Relaxed surfaces of YZrOs2Re2 (Cmc21)

Miller indices refer to the conventional cell with roughly a = 5.1 Å, b = 9.3 Å, c = 8.9 Å. A slab's termination, or an adsorbate's site, needn't be the most stable one. Unless it was free, the lattice is the bulk crystal's, which may come from another functional.

A (110) slab with Os4Y6Zr2 beyond the crystal's formula (Os12Re8Y10Zr6), relaxed in r2SCAN:
36
Lattice="5.3087 0 0 0 8.898 0 0 0 27.2757" pbc="T T F"
Y 0.793 6.901 7.106
Y 1.125 2.166 7.447
Y 3.444 4.883 7.675
Zr 3.419 8.464 7.979
Os 3.895 2.241 8.672
Os 0.483 0.001 9.214
Os 0.556 4.486 9.223
Re 4.662 6.646 9.924
Os 2.015 6.691 9.868
Re 0.416 2.248 10.583
Zr 3.145 3.888 10.696
Y 3.105 0.552 10.769
Re 3.268 6.672 12.106
Y 0.576 5.03 12.175
Zr 0.535 8.262 12.21
Os 1.779 2.244 12.793
Re 4.518 2.247 12.851
Os 3.254 4.464 13.608
Os 3.249 0.015 13.667
Re 1.986 6.696 14.425
Os 4.724 6.693 14.482
Y 0.619 0.581 15.1
Zr 0.66 3.813 15.065
Re 3.236 2.223 15.17
Y 3.398 5.001 16.507
Zr 3.358 8.337 16.579
Re 0.779 6.697 16.693
Re 1.842 2.197 17.352
Os 4.489 2.242 17.408
Os 0.639 0.037 18.053
Os 0.711 4.45 18.062
Os 2.609 6.69 18.604
Zr 3.084 4.015 19.297
Y 3.06 0.434 19.6
Y 0.07 6.615 19.829
Y 0.402 2.452 20.169

A (110) slab with Os6Y9Zr3 beyond the crystal's formula (Os24Re18Y18Zr12), relaxed in r2SCAN:
72
Lattice="5.3087 0 0 0 17.796 0 0 0 27.2757" pbc="T T F"
Y 0.618 15.843 7.035
Y 0.669 6.849 7.121
Y 1.15 11.04 7.483
Y 3.295 4.8 7.635
Y 3.317 13.805 7.633
Zr 3.325 8.424 7.976
Zr 3.222 17.384 7.955
Re 1.652 2.24 8.546
Os 4.162 2.222 8.604
Os 3.927 11.138 8.643
Os 0.547 4.498 9.116
Os 0.494 17.794 9.086
Os 0.431 8.863 9.207
Os 0.468 13.422 9.188
Os 1.925 15.596 9.835
Re 4.562 15.573 9.85
Re 4.535 6.632 9.924
Os 1.916 6.661 9.877
Re 0.377 11.137 10.568
Zr 3.085 12.768 10.642
Zr 3.18 3.851 10.699
Y 3.059 9.443 10.741
Y 3.131 0.576 10.783
Re 0.487 2.238 10.761
Re 3.201 15.563 12.041
Re 3.236 6.665 12.118
Y 0.516 13.916 12.114
Y 0.563 5.026 12.168
Zr 0.502 8.26 12.201
Zr 0.48 17.184 12.162
Os 1.756 11.128 12.782
Re 4.5 11.139 12.829
Re 4.549 2.249 12.944
Os 1.84 2.256 12.923
Os 3.272 4.479 13.623
Os 3.216 13.343 13.571
Os 3.258 0.014 13.695
Os 3.24 8.912 13.658
Re 1.952 15.592 14.335
Re 1.979 6.697 14.448
Os 4.658 15.578 14.362
Os 4.73 6.705 14.487
Zr 0.726 3.817 15.124
Y 0.626 9.487 15.105
Zr 0.657 12.726 15.066
Y 0.66 0.56 15.171
Re 3.3 2.213 15.24
Re 3.24 11.118 15.164
Y 3.458 5.007 16.538
Y 3.336 13.902 16.48
Re 0.694 15.569 16.521
Zr 3.378 8.345 16.581
Zr 3.335 17.181 16.607
Re 0.815 6.705 16.713
Re 1.967 2.195 17.419
Re 1.918 11.114 17.366
Os 4.552 11.141 17.393
Os 4.591 2.225 17.455
Os 0.771 4.44 18.096
Os 0.706 8.962 18.058
Os 0.654 0.046 18.205
Os 0.677 13.331 18.165
Os 2.635 6.692 18.619
Os 2.323 15.567 18.672
Re 4.834 15.569 18.729
Zr 3.179 4.018 19.336
Zr 3.26 12.911 19.287
Y 3.176 9.35 19.603
Y 3.216 0.345 19.672
Y 0.114 6.621 19.829
Y 0.525 2.402 20.193
Y 0.563 11.378 20.204

A (110) slab with Os6Y7Zr beyond the crystal's formula (Os24Re18Y16Zr10), relaxed in r2SCAN:
68
Lattice="10.3613 0 0 4.9214 9.1179 0 0 0 30.2269" pbc="T T F"
Y 5.04 8.059 8.999
Y 4.699 1.989 9.08
Y 11.554 2.357 9.144
Y 11.96 6.596 9.134
Zr 7.527 4.107 9.391
Os 7.632 9.098 9.917
Os 10.076 4.67 10.045
Re 8.901 6.85 10.003
Os 6.462 6.456 10.722
Os 10.361 8.839 10.712
Os 9.095 2.073 10.767
Os 2.624 4.276 10.78
Re 6.643 1.959 11.346
Os 5.208 4.223 11.292
Re 3.837 6.513 11.31
Os 12.916 8.747 11.295
Y 0.619 0.026 12.027
Zr 3.481 1.68 12.044
Re 11.027 3.203 12.072
Zr 11.06 6.284 12.199
Re 8.313 7.776 12.236
Y 8.222 4.631 12.291
Re 5.881 3.1 13.545
Zr 8.642 1.673 13.625
Y 3.109 4.554 13.622
Re 13.561 7.664 13.563
Y 10.774 9.106 13.628
Zr 5.858 6.272 13.664
Os 1.348 2.043 14.25
Re 10.424 4.248 14.368
Os 9.029 6.601 14.391
Re 7.669 8.851 14.375
Os 4.007 1.942 15.024
Os 5.118 8.766 15.112
Os 7.848 4.226 15.165
Os 11.674 6.503 15.16
Os 6.682 1.84 15.832
Re 5.287 4.195 15.841
Re 12.93 8.703 15.857
Os 3.954 6.383 15.98
Y 9.729 2.18 16.579
Zr 2.168 3.852 16.572
Y 6.979 6.753 16.623
Zr 9.813 8.335 16.592
Re 2.094 0.756 16.651
Re 9.789 5.32 16.69
Y 4.566 2.085 17.92
Re 7.375 0.66 17.996
Zr 7.384 3.793 18.04
Re 4.646 5.222 18.15
Y 12.192 6.684 18.215
Zr 4.628 8.423 18.177
Re 1.462 1.948 18.858
Os 10.43 4.243 18.941
Re 9.061 6.449 18.935
Os 7.691 8.75 18.923
Os 2.737 4.058 19.445
Os 9.282 1.964 19.509
Os 6.521 6.442 19.453
Os 10.253 8.782 19.517
Re 6.843 1.622 20.221
Os 5.483 3.69 20.182
Os 13.142 8.546 20.308
Zr 3.773 1.71 20.819
Y 0.562 0.235 21.136
Y 8.07 4.44 21.103
Y 4.154 6.084 21.084
Y 10.998 6.767 21.241

A (110) slab with Os6Y7Zr3 beyond the crystal's formula (Os24Re18Y16Zr12), relaxed in r2SCAN:
70
Lattice="5.3087 0 0 0 17.796 0 0 0 30.2269" pbc="T T F"
Y 2.613 0.908 7.946
Y 3.654 11.039 8.997
Y 0.485 4.881 9.112
Y 0.623 13.863 9.112
Zr 0.66 8.46 9.365
Zr 0.068 17.367 9.497
Os 1.343 2.226 9.977
Re 4.179 2.307 9.954
Os 1.069 11.059 10.076
Os 3.018 4.42 10.704
Os 2.937 8.806 10.738
Os 2.861 17.716 10.687
Os 2.962 13.3 10.773
Os 4.389 6.63 11.305
Re 1.722 15.519 11.34
Os 4.362 15.486 11.321
Re 1.731 6.607 11.353
Re 2.834 11.042 12.054
Zr 0.262 12.699 12.115
Re 2.915 2.142 12.16
Zr 0.342 3.821 12.15
Y 0.222 9.371 12.204
Y 0.262 0.52 12.262
Re 0.34 15.492 13.548
Y 3.03 4.951 13.638
Re 0.383 6.595 13.574
Y 2.979 13.838 13.619
Zr 2.934 17.083 13.637
Zr 2.962 8.179 13.671
Re 1.64 11.061 14.319
Os 4.208 11.05 14.258
Re 1.68 2.165 14.409
Os 4.258 2.177 14.365
Os 0.422 4.393 15.091
Os 0.388 8.831 15.137
Os 0.363 13.271 15.067
Os 0.394 17.734 15.16
Re 4.405 15.512 15.842
Re 4.455 6.61 15.88
Os 1.831 15.512 15.874
Os 1.883 6.615 15.954
Y 3.095 0.489 16.626
Zr 3.168 3.736 16.581
Y 3.076 9.398 16.568
Re 0.398 11.042 16.626
Zr 3.118 12.627 16.558
Re 0.444 2.145 16.7
Y 0.576 4.933 18.026
Y 0.505 13.856 17.964
Zr 0.497 8.255 18.085
Re 3.174 15.474 18.084
Zr 0.458 17.156 18.102
Re 3.256 6.607 18.156
Re 4.363 11.059 18.839
Re 4.37 2.157 18.916
Os 1.716 11.039 18.868
Os 1.716 2.183 18.954
Os 3.119 8.854 19.428
Os 3.155 4.37 19.489
Os 3.23 13.254 19.527
Os 3.075 17.757 19.548
Os 5.022 6.621 20.14
Re 1.912 15.64 20.289
Os 4.744 15.561 20.269
Zr 0.712 12.901 20.714
Zr 0.106 4.025 20.873
Y 0.297 0.423 21.137
Y 0.164 9.423 21.089
Y 2.439 6.604 21.222
Y 3.476 14.197 22.28

A (110) slab with Os2Y3Zr beyond the crystal's formula (Os12Re10Y8Zr6), relaxed in r2SCAN:
36
Lattice="5.3087 0 0 0 8.898 0 0 0 30.2269" pbc="T T F"
Y 2.546 0.918 7.935
Y 0.357 4.961 9.066
Zr 0 8.5 9.479
Re 4.126 2.346 9.919
Os 1.287 2.271 9.952
Os 2.934 4.447 10.681
Os 2.816 8.854 10.679
Os 4.298 6.638 11.307
Re 1.638 6.658 11.309
Re 2.888 2.177 12.131
Zr 0.31 3.852 12.136
Y 0.241 0.556 12.241
Re 0.34 6.636 13.543
Y 2.991 4.978 13.613
Zr 2.926 8.226 13.619
Os 4.247 2.213 14.35
Re 1.681 2.198 14.385
Os 0.396 4.426 15.082
Os 0.4 8.875 15.144
Re 4.424 6.647 15.841
Os 1.859 6.662 15.877
Y 3.114 0.529 16.614
Zr 3.179 3.777 16.608
Re 0.456 2.187 16.684
Y 0.556 5.005 17.986
Re 3.218 6.626 18.096
Zr 0.487 8.301 18.091
Os 1.808 2.189 18.92
Re 4.467 2.209 18.918
Os 3.289 4.405 19.548
Os 3.171 8.896 19.546
Os 4.819 6.72 20.275
Re 1.979 6.795 20.307
Zr 0.797 4.051 20.748
Y 0.439 0.512 21.161
Y 3.56 5.367 22.292

A (110) slab with Os2Y3Zr beyond the crystal's formula (Os12Re10Y8Zr6), relaxed in r2SCAN:
36
Lattice="5.3087 0 0 0 8.898 0 0 0 27.2757" pbc="T T F"
Y 0.514 6.869 7.052
Y 3.179 4.809 7.589
Zr 3.145 8.483 7.935
Re 1.602 2.235 8.527
Os 4.123 2.224 8.578
Os 0.48 4.52 9.062
Os 0.461 8.886 9.08
Os 1.861 6.68 9.824
Re 4.476 6.673 9.828
Re 0.454 2.239 10.735
Zr 3.146 3.852 10.661
Y 3.107 0.571 10.767
Re 3.192 6.671 12.035
Y 0.522 5.028 12.102
Zr 0.469 8.288 12.158
Os 1.817 2.251 12.904
Re 4.534 2.251 12.929
Os 3.245 4.469 13.589
Os 3.258 0.02 13.686
Re 1.969 6.7 14.347
Os 4.686 6.7 14.371
Zr 0.726 3.839 15.118
Y 0.673 0.579 15.174
Re 3.312 2.222 15.241
Y 3.396 5.02 16.509
Re 0.741 6.688 16.54
Zr 3.358 8.301 16.615
Re 2.028 2.224 17.447
Os 4.643 2.231 17.451
Os 0.715 0.071 18.213
Os 0.734 4.437 18.195
Os 2.381 6.673 18.698
Re 4.902 6.684 18.749
Zr 3.358 4.034 19.34
Y 3.324 0.36 19.687
Y 0.681 2.42 20.223
